Relaxed structures from a DFT study of B on Ga's site next to a vacancy of Ga in GaN (P63mc)

They can include metastable forms, forms that only their symmetry keeps from distorting, and reference structures, such as a clean host or a free molecule. Many lattices were held, and may come from another functional. Learned potentials proposed many of the starting structures, and made any amorphous part.

A supercell with the defect (1 B, 76 Ga and 78 N atoms, net moment 3 μB), relaxed in HSE06:
155
Lattice="11.1438 -2.7574 5.1846 -1.592 -8.2721 10.3692 6.3679 -5.5148 -10.3692" pbc="T T T"
N 7.953 -6.439 -8.415
Ga 6.369 -7.366 -7.772
N 4.791 -4.588 -5.873
N 6.373 -7.364 -5.815
N 9.569 -7.347 -5.828
N 12.787 -7.348 -5.816
Ga 6.354 -9.202 -5.178
Ga 4.778 -6.423 -5.21
Ga 7.969 -6.422 -5.212
Ga 11.17 -6.433 -5.187
N 4.771 -6.428 -3.251
N 7.964 -6.432 -3.253
N 6.339 -9.207 -3.19
N 9.548 -9.185 -3.239
N 12.734 -9.193 -3.225
N 15.923 -9.201 -3.224
N 11.151 -6.434 -3.23
N 3.186 -3.672 -3.239
N 6.366 -3.678 -3.237
Ga 15.95 -7.338 -2.662
Ga 4.776 -10.178 -2.56
Ga 7.952 -10.106 -2.623
Ga 11.138 -10.109 -2.59
Ga 14.326 -10.114 -2.59
Ga 6.366 -7.353 -2.637
Ga 12.743 -7.354 -2.593
Ga 9.554 -7.348 -2.6
Ga 4.774 -4.593 -2.594
Ga 7.959 -4.596 -2.595
N 8.139 -10.205 -0.703
N 6.376 -7.109 -0.716
N 4.547 -10.567 -0.612
N 11.147 -10.107 -0.634
N 14.33 -10.119 -0.634
N 3.215 -7.416 -0.635
N 12.744 -7.356 -0.637
N 9.563 -7.342 -0.641
N 4.757 -4.58 -0.636
N 7.966 -4.579 -0.636
N 11.143 -4.586 -0.631
N 3.145 -1.798 -0.635
N 6.112 -12.754 -0.549
B 4.74 -12.026 0.013
Ga 7.832 -11.95 0.033
Ga 14.32 -11.958 0.01
Ga 11.104 -11.949 -0.004
Ga 9.577 -9.158 0.031
Ga 12.744 -9.195 0.004
Ga 4.74 -6.425 0.031
Ga 8.005 -6.415 0.032
Ga 11.159 -6.426 0.001
Ga 14.342 -6.434 -0.016
Ga 3.165 -3.652 0.004
Ga 6.362 -3.673 0.001
Ga 1.536 -0.875 0.007
N 4.766 -11.973 1.669
N 9.559 -14.708 1.956
N 7.947 -11.952 1.959
N 11.139 -11.953 1.951
N 14.346 -11.972 1.979
N 3.18 -9.199 1.958
N 6.379 -9.184 1.997
N 9.566 -9.186 1.965
N 12.748 -9.203 1.961
N 1.6 -6.441 1.954
N 4.77 -6.427 1.964
N 7.972 -6.421 1.968
N 11.151 -6.436 1.956
N 3.18 -3.673 1.959
N 6.369 -3.675 1.956
N 9.558 -3.658 1.976
Ga 6.326 -12.852 2.524
Ga 4.816 -10.132 2.462
Ga 9.54 -12.866 2.587
Ga 12.73 -12.872 2.594
Ga 7.936 -10.089 2.558
Ga 11.148 -10.116 2.597
Ga 14.342 -10.127 2.591
Ga 3.191 -7.363 2.601
Ga 6.37 -7.382 2.561
Ga 9.556 -7.351 2.606
Ga 12.744 -7.359 2.59
Ga 1.593 -4.604 2.599
Ga 4.778 -4.592 2.596
Ga 7.964 -4.585 2.602
Ga 11.144 -4.6 2.597
Ga 3.185 -1.832 2.588
Ga 6.378 -1.838 2.597
N 6.349 -12.861 4.495
N 9.551 -12.872 4.541
N 12.728 -12.874 4.545
N 4.771 -10.133 4.483
N 7.972 -10.114 4.539
N 11.153 -10.117 4.549
N 12.745 -7.372 4.547
N 6.371 -7.332 4.544
N 11.143 -4.613 4.548
N 14.532 -15.539 4.635
N 1.585 -10.107 4.55
N 3.182 -7.353 4.555
N 9.555 -7.353 4.555
N 1.588 -4.599 4.562
N 4.783 -4.587 4.55
N 7.988 -4.561 4.556
Ga 6.362 -9.193 5.131
Ga 12.803 -14.699 5.191
Ga 11.139 -11.955 5.185
Ga 14.335 -12.013 5.215
Ga 4.776 -11.941 5.171
Ga 7.949 -11.949 5.157
Ga 3.199 -9.204 5.162
Ga 9.551 -9.198 5.18
Ga 12.752 -9.217 5.185
Ga 1.583 -6.446 5.194
Ga 4.779 -6.432 5.186
Ga 7.963 -6.422 5.183
Ga 11.15 -6.449 5.189
Ga 3.189 -3.67 5.178
Ga 6.38 -3.671 5.191
Ga 9.593 -3.655 5.2
N 12.74 -14.706 7.137
N 7.954 -11.956 7.121
N 11.142 -11.954 7.138
N 3.182 -9.192 7.129
N 6.357 -9.192 7.111
N 9.55 -9.196 7.138
N 4.758 -6.433 7.148
N 7.953 -6.435 7.141
N 11.145 -6.444 7.144
N 1.556 -6.444 7.157
Ga 9.547 -12.864 7.776
Ga 12.734 -12.87 7.782
Ga 1.587 -10.102 7.773
Ga 4.774 -10.107 7.769
Ga 7.946 -10.113 7.753
Ga 11.145 -10.115 7.769
Ga 3.16 -7.354 7.78
Ga 6.356 -7.359 7.771
Ga 9.545 -7.357 7.771
Ga -0.055 -7.334 7.827
N 4.764 -10.102 9.732
N 7.948 -10.107 9.713
N 11.143 -10.112 9.721
N 6.345 -7.354 9.738
N 9.543 -7.354 9.728
N 3.108 -7.343 9.738
Ga 9.546 -9.198 10.341
Ga 7.964 -11.93 10.381
Ga 11.144 -11.938 10.382
Ga 3.166 -9.184 10.371
Ga 6.366 -9.194 10.379
N 11.137 -11.929 12.347
N 6.39 -9.202 12.346
N 9.547 -9.205 12.277
Ga 8.001 -10.095 13.007

A supercell with the defect (1 B, 76 Ga and 78 N atoms, net moment 1 μB), relaxed in HSE06:
155
Lattice="11.1438 -2.7574 5.1846 -1.592 -8.2721 10.3692 6.3679 -5.5148 -10.3692" pbc="T T T"
N 7.952 -6.438 -8.418
Ga 6.369 -7.366 -7.772
N 4.792 -4.59 -5.873
N 6.373 -7.364 -5.819
N 9.566 -7.346 -5.828
N 12.786 -7.347 -5.818
Ga 6.353 -9.199 -5.175
Ga 9.554 -9.184 -5.19
Ga 4.782 -6.427 -5.201
Ga 7.964 -6.426 -5.203
Ga 11.168 -6.433 -5.188
N 6.338 -9.208 -3.197
N 9.546 -9.185 -3.239
N 12.734 -9.193 -3.227
N 15.922 -9.201 -3.227
N 4.777 -6.432 -3.246
N 7.961 -6.435 -3.248
N 11.151 -6.433 -3.232
N 3.189 -3.673 -3.24
N 6.366 -3.677 -3.239
Ga 15.945 -7.344 -2.661
Ga 4.778 -10.176 -2.57
Ga 7.947 -10.101 -2.613
Ga 11.135 -10.106 -2.59
Ga 14.325 -10.113 -2.589
Ga 6.367 -7.361 -2.584
Ga 12.741 -7.354 -2.594
Ga 9.551 -7.347 -2.599
Ga 4.776 -4.599 -2.591
Ga 7.957 -4.601 -2.591
N 8.12 -10.19 -0.696
N 6.381 -7.198 -0.677
N 6.11 -12.753 -0.552
N 4.535 -10.576 -0.621
N 11.148 -10.105 -0.635
N 14.332 -10.117 -0.634
N 3.214 -7.414 -0.636
N 12.745 -7.353 -0.638
N 9.566 -7.337 -0.641
N 4.757 -4.583 -0.635
N 7.969 -4.578 -0.635
N 11.145 -4.584 -0.633
N 3.145 -1.798 -0.638
B 4.735 -12.031 0.005
Ga 14.319 -11.957 0.008
Ga 7.831 -11.94 0.025
Ga 11.101 -11.946 -0.007
Ga 9.57 -9.155 0.019
Ga 12.744 -9.194 0.002
Ga 4.775 -6.446 0.015
Ga 7.974 -6.432 0.014
Ga 11.156 -6.424 -0.002
Ga 14.342 -6.435 -0.016
Ga 3.169 -3.656 0.001
Ga 6.362 -3.678 -0.003
Ga 1.537 -0.875 0.004
N 4.765 -11.973 1.667
N 11.137 -11.952 1.949
N 9.557 -14.709 1.954
N 7.946 -11.951 1.955
N 14.343 -11.972 1.977
N 3.178 -9.197 1.951
N 9.569 -9.183 1.96
N 12.75 -9.201 1.959
N 1.599 -6.44 1.952
N 4.769 -6.424 1.961
N 7.974 -6.417 1.965
N 11.153 -6.434 1.954
N 3.177 -3.671 1.957
N 6.369 -3.674 1.954
N 9.56 -3.657 1.974
N 6.378 -9.179 2.084
Ga 6.327 -12.856 2.524
Ga 4.781 -10.153 2.472
Ga 9.541 -12.869 2.584
Ga 12.729 -12.871 2.59
Ga 7.973 -10.106 2.569
Ga 11.153 -10.114 2.593
Ga 14.345 -10.125 2.59
Ga 3.191 -7.358 2.597
Ga 12.746 -7.358 2.588
Ga 6.372 -7.335 2.572
Ga 9.557 -7.346 2.6
Ga 1.592 -4.603 2.597
Ga 4.774 -4.588 2.592
Ga 7.966 -4.581 2.597
Ga 11.146 -4.599 2.594
Ga 3.183 -1.832 2.588
Ga 6.377 -1.838 2.595
N 6.348 -12.862 4.494
N 9.549 -12.871 4.538
N 12.725 -12.874 4.541
N 1.587 -10.106 4.547
N 4.774 -10.131 4.477
N 7.971 -10.114 4.538
N 11.153 -10.115 4.546
N 12.745 -7.37 4.544
N 6.371 -7.33 4.546
N 4.782 -4.586 4.548
N 11.143 -4.612 4.545
N 14.53 -15.54 4.632
N 3.182 -7.351 4.552
N 9.554 -7.352 4.552
N 1.587 -4.598 4.559
N 7.987 -4.56 4.553
Ga 6.363 -9.191 5.137
Ga 12.801 -14.7 5.189
Ga 7.948 -11.954 5.159
Ga 11.136 -11.953 5.182
Ga 14.328 -12.007 5.205
Ga 4.776 -11.946 5.173
Ga 3.196 -9.199 5.162
Ga 9.556 -9.194 5.181
Ga 12.757 -9.215 5.182
Ga 1.581 -6.442 5.194
Ga 4.774 -6.427 5.188
Ga 7.966 -6.418 5.184
Ga 11.152 -6.448 5.187
Ga 6.378 -3.67 5.189
Ga 9.593 -3.657 5.197
N 12.74 -14.705 7.135
N 7.952 -11.956 7.12
N 11.141 -11.952 7.135
N 3.183 -9.191 7.126
N 6.357 -9.191 7.11
N 9.549 -9.195 7.136
N 4.757 -6.432 7.147
N 7.952 -6.434 7.14
N 11.144 -6.443 7.141
N 1.555 -6.442 7.157
Ga 9.546 -12.865 7.775
Ga 12.729 -12.87 7.78
Ga 1.588 -10.103 7.771
Ga 4.773 -10.108 7.77
Ga 7.946 -10.114 7.753
Ga 11.145 -10.113 7.767
Ga 3.157 -7.352 7.779
Ga 6.355 -7.358 7.771
Ga 9.545 -7.355 7.771
Ga -0.055 -7.332 7.823
N 4.763 -10.102 9.731
N 7.948 -10.106 9.71
N 11.143 -10.111 9.718
N 6.342 -7.353 9.737
N 9.542 -7.353 9.726
N 3.105 -7.341 9.737
Ga 9.545 -9.197 10.338
Ga 7.961 -11.932 10.378
Ga 11.144 -11.937 10.38
Ga 3.165 -9.185 10.369
Ga 6.365 -9.194 10.377
N 11.139 -11.928 12.345
N 6.389 -9.202 12.344
N 9.546 -9.205 12.273
Ga 8.001 -10.094 13.002
